Relaxed point defects in TiTaSi (Fddd)

Each is one defect in a periodic cell, named by the atoms that it adds and removes. Nearby atoms may have rearranged, and its site needn't be the most stable one. Unless it was free, the lattice is the bulk crystal's, which may come from another functional.

One interstitial He atom (HeSi16Ta16Ti16), relaxed in r2SCAN with the lattice free:
49
Lattice="-0.0039 8.6477 0.0001 0.0058 -12.9715 8.804 10.0058 -0.0045 0" pbc="T T T"
Ta 3.142 1.101 0.762
Ta 8.141 1.098 0.769
Ta 0.641 5.411 0.77
Ta 5.639 5.409 0.762
Ti 7.996 -1.829 2.059
Ti 0.79 -0.31 2.059
Ti 3.154 -1.776 2.159
Ti 5.633 -0.362 2.158
Ti 0.647 2.568 2.157
Ti 5.645 2.574 2.151
Ti 3.136 3.936 2.151
Ti 8.136 3.94 2.157
He 9.397 -1.074 2.803
Ta 5.651 -3.233 3.53
Ta 3.134 1.095 3.53
Ta 0.685 -3.304 3.557
Ta 8.1 1.165 3.556
Si 8.161 -3.22 4.34
Si 0.624 1.081 4.34
Si 4.394 -5.393 4.369
Si 9.397 -5.396 4.381
Si 3.16 -3.235 4.351
Si 1.881 -1.08 4.361
Si 6.905 -1.058 4.36
Si 5.626 1.097 4.351
Ta 1.895 -5.398 5.17
Ta 6.893 -5.388 5.17
Ta 4.393 -1.069 5.17
Ta 9.395 -1.072 5.264
Ti 1.894 -8.246 6.547
Ti 6.895 -2.539 6.547
Ti 6.887 -8.237 6.553
Ti 4.39 -6.862 6.559
Ti 9.409 -6.867 6.561
Ti 4.4 -3.924 6.559
Ti 9.388 -3.924 6.56
Ti 1.904 -2.549 6.554
Ta 4.397 -9.716 7.927
Ta 1.893 -5.386 7.945
Ta 6.895 -5.399 7.945
Ta 9.399 -9.719 7.956
Si 0.645 -11.858 8.741
Si 1.9 -9.712 8.739
Si 6.893 -9.721 8.738
Si 8.147 -7.575 8.741
Si 9.397 -5.395 8.74
Si 5.651 -11.879 8.761
Si 3.142 -7.554 8.761
Si 4.394 -5.393 8.752

One interstitial N atom (NSi24Ta24Ti24), relaxed in r2SCAN with the lattice free:
73
Lattice="0 8.659 0 0.0131 -4.3295 8.8324 14.9773 -17.3179 17.687" pbc="T T T"
Ta 0.643 5.389 0.847
Ti 0.644 -0.438 2.218
Ti 0.659 2.54 2.214
Ta 0.648 5.381 3.552
Si 3.107 -3.262 4.447
Si 1.882 -1.1 4.424
Si 0.649 1.073 4.382
Ta 1.869 3.218 5.235
Ta 4.371 -1.097 5.25
Ti 4.353 -3.957 6.643
Ti 1.68 -2.556 6.604
Ti 1.896 0.384 6.619
Ti 4.376 1.76 6.631
Ta 4.392 -1.101 8.008
Ta 1.881 3.216 8.013
Si 4.374 -5.432 8.832
Si 5.63 -3.268 8.846
Si 1.909 -1.114 8.817
Si 6.871 -1.101 8.832
Si 3.134 1.058 8.847
Si 0.659 -3.315 8.933
Ta 5.619 -7.599 9.669
Ta 3.146 -3.268 9.665
Ta 8.126 -3.265 9.654
Ti 8.12 -9.063 11.044
Ti 8.114 -6.125 11.043
Ti 5.621 -4.734 11.048
Ti 5.628 -1.795 11.048
Ti 3.151 -6.138 11.061
Ti 3.14 -0.402 11.06
Ta 5.615 -7.595 12.437
Ta 3.151 -3.268 12.427
Ta 8.122 -3.269 12.423
Si 10.608 -11.931 13.244
Si 8.111 -7.598 13.245
Si 5.635 -3.263 13.249
Si 9.367 -9.761 13.259
Si 6.87 -5.431 13.26
Si 4.38 -1.099 13.273
Ta 6.876 -9.759 14.083
Ta 11.861 -9.773 14.079
Ta 9.349 -5.431 14.083
Ti 9.389 -8.287 15.448
Ti 11.846 -12.605 15.473
Ti 9.366 -11.228 15.46
Ti 6.877 -6.897 15.462
Ti 12.061 -6.886 15.488
Ti 6.877 -3.968 15.462
Ta 6.879 -9.759 16.841
Ta 9.37 -5.426 16.841
Ta 11.873 -9.771 16.856
Si 10.634 -7.591 17.644
Si 11.86 -14.088 17.668
Si 8.119 -11.922 17.675
Si 13.092 -11.915 17.709
Si 9.374 -9.758 17.651
Si 14.357 -9.788 17.724
Ta 13.094 -16.266 18.539
Ta 10.603 -11.927 18.496
Ti 10.603 -14.797 19.862
Ti 13.097 -13.426 19.873
Ti 13.082 -10.448 19.878
Ti 10.614 -9.061 19.864
Ta 13.098 -16.259 21.244
Ta 10.609 -11.927 21.259
Si 13.095 -11.974 21.991
Si 14.361 -14.118 22.055
Si 11.845 -9.773 22.106
Ta 14.332 -18.368 22.8
N 14.366 -19.65 24.305
Ti 14.366 -15.613 24.305
Ti 14.366 -12.867 24.305
Ta 14.4 -18.368 25.81

One interstitial B atom (BSi24Ta24Ti24), relaxed in r2SCAN with the lattice free:
73
Lattice="0.031 -8.6441 0.0203 -0.0245 -4.3014 -8.7648 15.0475 -17.301 -17.4409" pbc="T T T"
Ta 13.099 -20.429 -22.746
Si 13.133 -24.792 -21.88
Si 11.788 -22.637 -21.915
Si 14.43 -26.959 -21.816
Ta 14.195 -22.469 -21.196
Ta 11.875 -18.32 -21.074
Ti 14.509 -25.432 -19.67
Ti 11.885 -24.11 -19.705
Ti 11.892 -21.164 -19.692
Ti 14.402 -19.789 -19.68
Ta 9.43 -22.654 -18.306
Ta 14.504 -22.691 -18.319
Ta 11.918 -18.342 -18.315
Si 11.953 -22.651 -17.516
Si 8.162 -20.499 -17.48
Si 13.191 -20.516 -17.483
Si 14.432 -18.351 -17.494
Si 9.403 -18.337 -17.523
Si 10.656 -16.172 -17.512
Ta 10.675 -20.495 -16.691
Ta 8.152 -16.18 -16.691
Ta 13.169 -16.17 -16.73
Ti 13.194 -21.967 -15.276
Ti 8.162 -19.03 -15.302
Ti 13.16 -19.026 -15.301
Ti 10.643 -17.635 -15.338
Ti 10.65 -14.696 -15.331
Ti 8.144 -13.335 -15.315
Ta 10.657 -20.519 -13.936
Ta 8.142 -16.187 -13.94
Ta 5.64 -11.878 -13.944
Si 6.902 -18.354 -13.102
Si 5.649 -16.197 -13.126
Si 10.635 -16.174 -13.142
Si 4.393 -14.047 -13.117
Si 9.397 -14.028 -13.115
Si 8.138 -11.87 -13.138
Ta 9.384 -18.34 -12.292
Ta 6.901 -14.04 -12.309
Ta 4.398 -9.715 -12.3
Ti 6.914 -16.882 -10.915
Ti 4.399 -15.524 -10.924
Ti 9.41 -15.5 -10.93
Ti 4.523 -12.625 -10.944
Ti 9.411 -12.553 -10.939
Ti 6.924 -11.176 -10.925
Ti 2.268 -11.358 -10.722
Ta 1.901 -14.048 -9.535
Ta 6.917 -14.044 -9.547
Ta 4.422 -9.7 -9.527
Si 4.409 -14.045 -8.729
Si 0.663 -11.87 -8.704
Si 5.669 -11.879 -8.715
Si 1.919 -9.701 -8.709
Si 6.925 -9.717 -8.746
Si 3.132 -7.553 -8.728
Ta 3.167 -11.881 -7.871
Ta 5.651 -7.554 -7.929
Ta 0.613 -7.526 -7.943
Ti 0.624 -10.35 -6.57
Ti 0.605 -4.691 -6.573
Ti 5.673 -13.366 -6.538
Ti 5.668 -10.411 -6.544
Ti 3.157 -9.03 -6.538
Ti 3.122 -6.079 -6.52
Ta 3.155 -11.911 -5.13
Ta 0.622 -7.506 -5.121
Si 3.179 -7.579 -4.363
Si 0.603 -3.167 -4.431
Si 1.862 -5.398 -4.307
Ta 1.919 -9.729 -3.536
B 0.669 -6.188 -2.779
Ti 1.822 -3.995 -2.164

One interstitial H atom (HSi24Ta24Ti24), relaxed in r2SCAN with the lattice free:
73
Lattice="0.0014 8.6364 0.0025 0.0014 -4.3157 8.7842 14.9907 -17.2654 17.5695" pbc="T T T"
Ta 0.607 5.388 0.797
Ti 0.612 -0.401 2.16
Ti 0.609 2.55 2.167
Ta 0.611 5.394 3.549
Si 3.111 -3.241 4.349
Si 0.602 1.064 4.328
Si 1.858 -1.089 4.37
Ta 4.357 -1.085 5.185
Ta 1.856 3.245 5.154
Ti 4.356 -3.926 6.563
Ti 1.858 -2.558 6.562
Ti 1.877 0.351 6.55
Ti 4.373 1.769 6.569
H 1.197 2.146 6.598
Ta 4.358 -1.08 7.937
Ta 1.876 3.262 7.984
Si 1.859 -1.081 8.747
Si 6.856 -1.079 8.748
Si 4.364 -5.394 8.753
Si 0.61 -3.236 8.772
Si 5.608 -3.236 8.771
Si 3.108 1.08 8.768
Ta 5.605 -7.556 9.573
Ta 3.114 -3.228 9.586
Ta 8.104 -3.238 9.579
Ti 3.108 -6.084 10.95
Ti 8.104 -9.026 10.953
Ti 8.104 -6.086 10.954
Ti 5.608 -4.706 10.958
Ti 5.611 -1.767 10.959
Ti 3.11 -0.388 10.955
Ta 5.61 -7.556 12.331
Ta 3.109 -3.238 12.343
Ta 8.104 -3.237 12.333
Si 10.599 -11.874 13.139
Si 8.106 -7.556 13.139
Si 5.608 -3.238 13.145
Si 9.351 -9.715 13.16
Si 6.858 -5.397 13.162
Si 4.36 -1.077 13.163
Ta 6.855 -9.714 13.97
Ta 11.847 -9.714 13.968
Ta 9.354 -5.398 13.97
Ti 11.839 -12.572 15.346
Ti 9.354 -11.182 15.346
Ti 9.354 -8.245 15.346
Ti 6.857 -6.867 15.345
Ti 11.851 -6.865 15.348
Ti 6.861 -3.927 15.348
Ta 6.858 -9.712 16.724
Ta 11.85 -9.712 16.723
Ta 9.355 -5.396 16.725
Si 11.851 -14.033 17.532
Si 13.099 -11.874 17.549
Si 9.354 -9.713 17.533
Si 14.35 -9.715 17.53
Si 8.105 -11.872 17.552
Si 10.603 -7.554 17.554
Ta 13.1 -16.193 18.356
Ta 10.603 -11.872 18.36
Ti 10.603 -14.72 19.738
Ti 13.099 -13.341 19.738
Ti 13.099 -10.403 19.735
Ti 10.605 -9.025 19.739
Ta 13.096 -16.189 21.117
Ta 10.605 -11.872 21.114
Si 14.347 -14.032 21.944
Si 13.101 -11.87 21.924
Si 11.853 -9.713 21.944
Ta 14.349 -18.35 22.756
Ti 14.313 -15.502 24.114
Ti 14.344 -12.548 24.135
Ta 14.349 -18.351 25.507

One interstitial Co atom (CoSi24Ta24Ti24), relaxed in r2SCAN with the lattice free:
73
Lattice="0.0082 8.638 0 -0.0041 -4.319 8.83 15.0112 -17.2618 17.66" pbc="T T T"
Ta 0.636 5.403 0.826
Ti 0.643 -0.396 2.199
Ti 0.634 2.543 2.218
Ta 0.64 5.379 3.586
Si 3.134 -3.254 4.393
Si 1.897 -1.091 4.394
Si 0.62 1.061 4.397
Ta 4.387 -1.093 5.226
Ta 1.884 3.218 5.226
Ti 4.392 -3.933 6.611
Ti 1.888 -2.547 6.609
Ti 1.982 0.359 6.584
Ti 4.409 1.769 6.621
Ta 4.383 -1.082 7.997
Ta 1.9 3.265 8.017
Si 4.391 -5.402 8.815
Si 0.642 -3.219 8.83
Si 5.633 -3.248 8.832
Si 1.874 -1.078 8.807
Si 6.874 -1.093 8.815
Si 3.138 1.083 8.832
Ta 5.629 -7.567 9.646
Ta 8.128 -3.261 9.645
Ta 3.138 -3.235 9.645
Ti 8.113 -9.036 11.031
Ti 3.145 -6.098 11.031
Ti 8.13 -6.097 11.023
Ti 5.635 -4.718 11.03
Ti 5.63 -1.778 11.03
Ti 3.135 -0.399 11.023
Ta 5.629 -7.567 12.406
Ta 3.142 -3.251 12.402
Ta 8.124 -3.245 12.402
Si 10.641 -11.876 13.227
Si 9.364 -9.724 13.224
Si 8.128 -7.561 13.223
Si 6.883 -5.408 13.245
Si 5.633 -3.248 13.228
Si 4.383 -1.088 13.245
Ta 11.848 -9.675 14.027
Ta 6.875 -9.722 14.056
Ta 9.386 -5.395 14.056
Ti 9.28 -11.173 15.414
Ti 9.373 -8.268 15.439
Ti 6.87 -6.882 15.442
Ti 11.859 -6.896 15.447
Ti 6.86 -3.946 15.451
Ti 11.54 -12.649 15.642
Ta 6.878 -9.733 16.827
Ta 11.892 -9.748 16.789
Ta 9.37 -5.442 16.847
Si 9.387 -9.737 17.637
Si 11.879 -14.067 17.685
Si 8.124 -11.898 17.662
Si 13.138 -11.879 17.671
Si 14.398 -9.691 17.685
Si 10.62 -7.595 17.66
Ta 13.134 -16.198 18.346
Ta 10.629 -11.899 18.486
Ti 10.614 -14.738 19.859
Ti 13.137 -13.344 19.869
Ti 13.14 -10.414 19.869
Ti 10.631 -9.039 19.878
Ta 13.134 -16.198 20.948
Ta 10.626 -11.875 21.246
Si 14.373 -14.068 22.097
Si 13.138 -11.879 22.051
Si 11.904 -9.69 22.097
Ta 14.425 -18.402 22.857
Co 13.134 -16.198 23.235
Ti 14.421 -12.543 24.277
Ti 14.732 -15.428 24.472
Ta 14.381 -18.328 25.619

One interstitial O atom (OSi24Ta24Ti24), relaxed in r2SCAN with the lattice free:
73
Lattice="-0.0078 -8.638 0.0056 -0.0064 -4.3133 -8.8079 15.002 -17.2512 -17.6061" pbc="T T T"
Ti 13.126 -26.287 -24.204
Ta 13.12 -20.458 -22.835
Si 14.376 -26.949 -21.98
Si 13.112 -24.808 -22.043
Si 11.858 -22.64 -22.012
Ta 14.354 -22.587 -21.279
Ta 11.875 -18.329 -21.19
Ti 14.342 -25.532 -19.765
Ti 11.785 -24.134 -19.832
Ti 11.897 -21.181 -19.81
Ti 9.379 -19.797 -19.8
Ti 14.389 -19.823 -19.803
Ti 9.368 -16.857 -19.8
Ta 9.371 -22.646 -18.427
Ta 11.877 -18.329 -18.414
Ta 14.369 -22.636 -18.33
Si 11.863 -22.643 -17.618
Si 8.128 -20.484 -17.588
Si 13.124 -20.477 -17.576
Si 9.378 -18.327 -17.613
Si 14.389 -18.34 -17.591
Si 10.629 -16.169 -17.589
Ta 10.621 -20.489 -16.779
Ta 8.135 -16.167 -16.779
Ta 13.14 -16.16 -16.799
Ti 8.129 -19.01 -15.401
Ti 13.119 -19.004 -15.401
Ti 5.63 -17.632 -15.398
Ti 10.621 -17.64 -15.401
Ti 5.639 -14.696 -15.397
Ti 10.638 -14.693 -15.398
Ti 8.138 -13.318 -15.399
Ta 10.625 -20.486 -14.018
Ta 8.129 -16.162 -14.02
Ta 5.64 -11.85 -14.023
Si 6.882 -18.325 -13.189
Si 5.635 -16.165 -13.207
Si 10.628 -16.168 -13.207
Si 4.385 -14.005 -13.183
Si 9.384 -14.007 -13.187
Si 8.138 -11.847 -13.212
Ta 9.378 -18.323 -12.376
Ta 6.888 -14.006 -12.377
Ta 4.401 -9.688 -12.382
Ti 6.894 -16.856 -10.998
Ti 4.391 -15.478 -10.992
Ti 4.407 -12.535 -10.994
Ti 1.958 -11.191 -10.957
Ti 6.898 -11.153 -10.998
Ti 1.957 -8.15 -11.025
Ta 1.882 -13.998 -9.614
Ta 6.887 -14.011 -9.613
Ta 4.409 -9.678 -9.615
Si 4.386 -14.006 -8.803
Si 5.65 -11.847 -8.783
Si 1.912 -9.68 -8.796
Si 6.897 -9.689 -8.802
Si 3.143 -7.525 -8.782
Si 0.656 -11.908 -8.645
Ta 3.161 -11.844 -7.965
Ta 0.636 -7.543 -7.972
Ta 5.644 -7.528 -7.974
Ti 0.655 -10.359 -6.564
Ti 3.152 -9.001 -6.591
Ti 3.154 -6.064 -6.59
Ti 0.625 -4.712 -6.566
Ta 0.644 -7.557 -5.275
Ta 3.139 -11.848 -5.204
Si 3.142 -7.533 -4.401
Si 1.917 -5.371 -4.405
Si 0.646 -3.209 -4.413
Ta 1.882 -9.693 -3.573
O 0.087 -6.523 -2.249

One interstitial C atom (CSi24Ta24Ti24), relaxed in r2SCAN with the lattice free:
73
Lattice="0.0294 -8.6393 0.0147 -0.0251 -4.3047 -8.7698 15.0256 -17.2997 -17.457" pbc="T T T"
Ta 13.124 -20.526 -22.634
Si 13.131 -24.814 -21.882
Si 14.389 -27.044 -21.775
Si 11.884 -22.656 -21.844
Ta 11.679 -18.207 -21.208
Ta 14.412 -22.723 -21.015
C 13.2 -19.105 -20.237
Ti 11.898 -24.124 -19.694
Ti 12.007 -21.084 -19.725
Ti 14.346 -25.647 -19.618
Ti 14.724 -20 -19.444
Ta 9.41 -22.674 -18.334
Ta 14.429 -22.727 -18.253
Ta 11.972 -18.385 -18.342
Si 9.417 -18.344 -17.552
Si 11.921 -22.678 -17.519
Si 8.15 -20.507 -17.531
Si 10.651 -16.211 -17.518
Si 13.195 -20.561 -17.392
Si 14.45 -18.393 -17.394
Ta 10.657 -20.505 -16.74
Ta 8.14 -16.19 -16.726
Ta 13.14 -16.214 -16.659
Ti 8.111 -13.331 -15.371
Ti 13.16 -22.035 -15.251
Ti 8.144 -19.033 -15.348
Ti 13.155 -19.042 -15.263
Ti 10.66 -17.667 -15.314
Ti 10.621 -14.722 -15.334
Ta 10.623 -20.463 -13.99
Ta 8.121 -16.208 -13.969
Ta 5.61 -11.883 -13.971
Si 5.633 -16.206 -13.152
Si 10.618 -16.194 -13.157
Si 9.289 -14.026 -13.18
Si 8.103 -11.87 -13.172
Si 6.892 -18.364 -13.131
Si 4.368 -14.048 -13.132
Ta 9.39 -18.356 -12.32
Ta 6.853 -14.035 -12.325
Ta 4.368 -9.735 -12.336
Ti 6.912 -16.887 -10.954
Ti 9.39 -15.502 -10.969
Ti 9.385 -12.563 -10.961
Ti 6.88 -11.193 -10.959
Ti 1.989 -8.319 -10.974
Ti 4.42 -15.512 -10.938
Ti 4.383 -12.574 -10.946
Ta 6.921 -14.041 -9.575
Ta 4.388 -9.737 -9.576
Ta 1.916 -14.037 -9.541
Si 4.421 -14.051 -8.758
Si 1.883 -9.738 -8.758
Si 6.896 -9.728 -8.786
Si 0.635 -11.886 -8.738
Si 5.653 -11.89 -8.745
Si 3.14 -7.573 -8.745
Ta 5.645 -7.571 -7.953
Ta 3.15 -11.891 -7.936
Ta 0.649 -7.579 -7.898
Ti 5.665 -13.368 -6.56
Ti 5.653 -10.419 -6.566
Ti 3.142 -9.054 -6.565
Ti 3.138 -6.106 -6.568
Ti 0.632 -4.721 -6.554
Ti 0.63 -10.419 -6.528
Ta 3.157 -11.91 -5.182
Ta 0.622 -7.607 -5.15
Si 3.142 -7.587 -4.385
Si 1.887 -5.442 -4.373
Si 0.644 -3.275 -4.376
Ta 1.917 -9.747 -3.539
Ti 1.896 -6.911 -2.18

One interstitial F atom (FSi24Ta24Ti24), relaxed in r2SCAN with the lattice free:
73
Lattice="0.0028 8.65 0.0048 0.0009 -4.3201 8.8034 15.0223 -17.2854 17.6058" pbc="T T T"
Ta 0.603 5.418 0.896
Ti 0.621 -0.379 2.173
Ti 0.594 2.603 2.19
Ta 0.614 5.41 3.593
Si 0.586 1.063 4.283
Si 3.134 -3.211 4.381
Si 1.858 -1.087 4.386
Ta 4.365 -1.059 5.226
Ta 1.896 3.312 5.156
Ti 4.362 -3.912 6.617
Ti 1.865 -2.555 6.615
Ti 1.945 0.279 6.566
Ti 4.435 1.789 6.642
F 1.121 2.094 6.711
Ta 4.368 -1.056 7.992
Ta 1.931 3.367 8.15
Si 4.404 -5.372 8.825
Si 0.598 -3.191 8.835
Si 5.628 -3.21 8.829
Si 6.871 -1.051 8.807
Si 1.861 -1.047 8.806
Si 3.123 1.108 8.842
Ta 5.622 -7.541 9.635
Ta 8.126 -3.211 9.642
Ta 3.132 -3.187 9.654
Ti 8.118 -9.011 11.014
Ti 3.13 -6.052 11.005
Ti 8.124 -6.062 11.019
Ti 5.635 -4.685 11.022
Ti 5.623 -1.737 11.023
Ti 3.121 -0.372 11.02
Ta 5.635 -7.542 12.394
Ta 3.112 -3.208 12.432
Ta 8.121 -3.214 12.401
Si 10.61 -11.859 13.206
Si 9.368 -9.697 13.223
Si 8.125 -7.537 13.208
Si 6.875 -5.377 13.234
Si 5.625 -3.215 13.211
Si 4.388 -1.046 13.236
Ta 6.879 -9.703 14.042
Ta 11.862 -9.69 14.03
Ta 9.372 -5.374 14.041
Ti 11.824 -12.568 15.43
Ti 9.352 -11.162 15.415
Ti 9.361 -8.226 15.423
Ti 6.878 -6.85 15.418
Ti 11.873 -6.845 15.422
Ti 6.883 -3.901 15.419
Ta 6.883 -9.69 16.801
Ta 11.869 -9.702 16.797
Ta 9.369 -5.375 16.806
Si 11.87 -14.024 17.612
Si 8.12 -11.859 17.631
Si 13.12 -11.863 17.636
Si 9.376 -9.698 17.613
Si 14.368 -9.699 17.612
Si 10.622 -7.538 17.631
Ta 13.121 -16.188 18.428
Ta 10.617 -11.865 18.446
Ti 10.615 -14.714 19.815
Ti 13.11 -13.329 19.824
Ti 13.118 -10.385 19.813
Ti 10.623 -9.005 19.825
Ta 13.104 -16.172 21.193
Ta 10.624 -11.852 21.201
Si 14.368 -14.01 22.031
Si 13.126 -11.849 22.008
Si 11.877 -9.692 22.034
Ta 14.379 -18.332 22.838
Ti 14.176 -15.544 24.146
Ti 14.32 -12.488 24.246
Ta 14.373 -18.34 25.604

One interstitial S atom (SSi24Ta24Ti24, net moment 0.6 μB), relaxed in r2SCAN with the lattice free:
73
Lattice="0.0344 -8.6527 0.0059 0.0131 -4.3204 -8.8223 15.1435 -17.3532 -17.6316" pbc="T T T"
Ta 13.272 -20.603 -22.91
Si 14.59 -27.088 -22.127
Si 13.288 -24.874 -22.08
Si 12.024 -22.719 -22.03
Ta 11.839 -18.249 -21.436
Ta 14.569 -22.782 -21.235
S 13.251 -19.182 -19.969
Ti 12.006 -24.188 -19.855
Ti 14.537 -25.723 -19.848
Ti 12.069 -21.237 -19.844
Ti 15.117 -20.227 -19.592
Ta 9.493 -22.703 -18.48
Ta 14.518 -22.785 -18.435
Ta 11.908 -18.352 -18.285
Si 8.228 -20.545 -17.651
Si 12.006 -22.732 -17.646
Si 9.429 -18.375 -17.646
Si 14.568 -18.433 -17.555
Si 10.696 -16.189 -17.626
Si 13.295 -20.615 -17.53
Ta 10.738 -20.552 -16.853
Ta 8.199 -16.211 -16.831
Ta 13.245 -16.249 -16.824
Ti 8.192 -13.363 -15.47
Ti 13.258 -22.068 -15.417
Ti 8.221 -19.089 -15.442
Ti 13.255 -19.08 -15.428
Ti 10.735 -17.7 -15.435
Ti 10.695 -14.74 -15.444
Ta 10.713 -20.518 -14.094
Ta 8.215 -16.242 -14.066
Ta 5.69 -11.909 -14.073
Si 5.716 -16.241 -13.258
Si 10.727 -16.228 -13.263
Si 9.38 -14.063 -13.263
Si 8.183 -11.902 -13.255
Si 6.981 -18.399 -13.231
Si 4.444 -14.082 -13.242
Ta 9.485 -18.393 -12.423
Ta 6.932 -14.068 -12.416
Ta 4.45 -9.77 -12.439
Ti 2.139 -8.362 -11.116
Ti 6.98 -16.923 -11.047
Ti 4.517 -15.529 -11.026
Ti 9.461 -15.534 -11.044
Ti 4.447 -12.605 -11.042
Ti 9.459 -12.592 -11.036
Ti 6.941 -11.216 -11.038
Ta 6.948 -14.066 -9.659
Ta 4.441 -9.75 -9.662
Ta 1.965 -14.046 -9.623
Si 1.925 -9.752 -8.861
Si 6.94 -9.74 -8.857
Si 4.464 -14.071 -8.83
Si 0.679 -11.901 -8.822
Si 5.694 -11.908 -8.823
Si 3.188 -7.58 -8.83
Ta 3.19 -11.902 -8.015
Ta 0.685 -7.588 -7.966
Ta 5.683 -7.586 -8.014
Ti 5.716 -13.386 -6.625
Ti 0.701 -10.436 -6.632
Ti 5.7 -10.438 -6.629
Ti 3.193 -9.068 -6.648
Ti 3.185 -6.125 -6.629
Ti 0.681 -4.716 -6.608
Ta 3.203 -11.934 -5.259
Ta 0.665 -7.597 -5.231
Si 3.177 -7.608 -4.443
Si 1.93 -5.453 -4.44
Si 0.667 -3.268 -4.442
Ta 1.946 -9.765 -3.593
Ti 1.921 -6.935 -2.231

One interstitial Cl atom (ClSi24Ta24Ti24, net moment 0.8 μB), relaxed in r2SCAN with the lattice free:
73
Lattice="0.0298 -8.6515 0.0091 0.0091 -4.3164 -8.8393 15.1177 -17.3361 -17.6596" pbc="T T T"
Ti 13.268 -26.292 -24.265
Cl 14.568 -24.125 -24.172
Ta 13.217 -20.555 -22.89
Si 11.982 -22.726 -22.059
Si 14.517 -27.11 -22.031
Si 13.21 -24.917 -21.947
Ta 14.509 -22.737 -21.182
Ta 11.967 -18.405 -21.25
Ti 14.542 -25.6 -19.863
Ti 11.953 -21.274 -19.884
Ti 14.508 -19.937 -19.881
Ti 11.962 -24.196 -19.842
Ti 9.448 -16.925 -19.839
Ta 14.522 -22.765 -18.462
Ta 9.481 -22.741 -18.465
Ta 11.948 -18.398 -18.521
Si 13.191 -20.589 -17.759
Si 14.471 -18.392 -17.791
Si 11.989 -22.74 -17.656
Si 9.452 -18.411 -17.651
Si 8.213 -20.572 -17.648
Si 10.715 -16.237 -17.62
Ta 13.253 -16.232 -16.855
Ta 10.712 -20.597 -16.847
Ta 8.199 -16.241 -16.821
Ti 12.661 -18.796 -15.738
Ti 8.161 -19.119 -15.446
Ti 5.702 -17.718 -15.428
Ti 10.514 -17.635 -15.36
Ti 5.707 -14.777 -15.441
Ti 10.714 -14.737 -15.425
Ti 8.198 -13.387 -15.438
Ta 10.722 -20.563 -14.053
Ta 5.716 -11.925 -14.063
Ta 8.196 -16.225 -14.043
Si 6.964 -18.405 -13.211
Si 5.701 -16.247 -13.238
Si 10.7 -16.224 -13.215
Si 4.464 -14.091 -13.222
Si 9.453 -14.067 -13.211
Si 8.204 -11.912 -13.234
Ta 9.464 -18.392 -12.385
Ta 6.955 -14.085 -12.4
Ta 4.435 -9.752 -12.408
Ti 6.951 -16.941 -11.018
Ti 4.463 -15.555 -11.024
Ti 9.447 -15.549 -11.019
Ti 4.459 -12.631 -11.001
Ti 1.956 -11.249 -11.032
Ti 6.936 -11.233 -11.02
Ti 1.92 -8.289 -11.038
Ta 1.952 -14.091 -9.613
Ta 6.951 -14.088 -9.632
Ta 4.455 -9.783 -9.641
Si 4.457 -14.1 -8.808
Si 0.686 -11.91 -8.822
Si 5.697 -11.933 -8.788
Si 1.961 -9.802 -8.843
Si 6.942 -9.766 -8.822
Si 3.227 -7.618 -8.824
Ta 0.748 -7.639 -8.191
Ta 3.194 -11.942 -7.98
Ta 5.692 -7.608 -7.983
Ti 0.674 -10.461 -6.603
Ti 3.179 -9.08 -6.605
Ti 3.183 -6.139 -6.596
Ti 0.611 -4.733 -6.631
Ta 3.189 -11.934 -5.212
Ta 0.812 -7.734 -5.009
Si 3.256 -7.614 -4.374
Si 1.916 -5.443 -4.373
Si 0.635 -3.282 -4.431
Ta 1.957 -9.814 -3.538
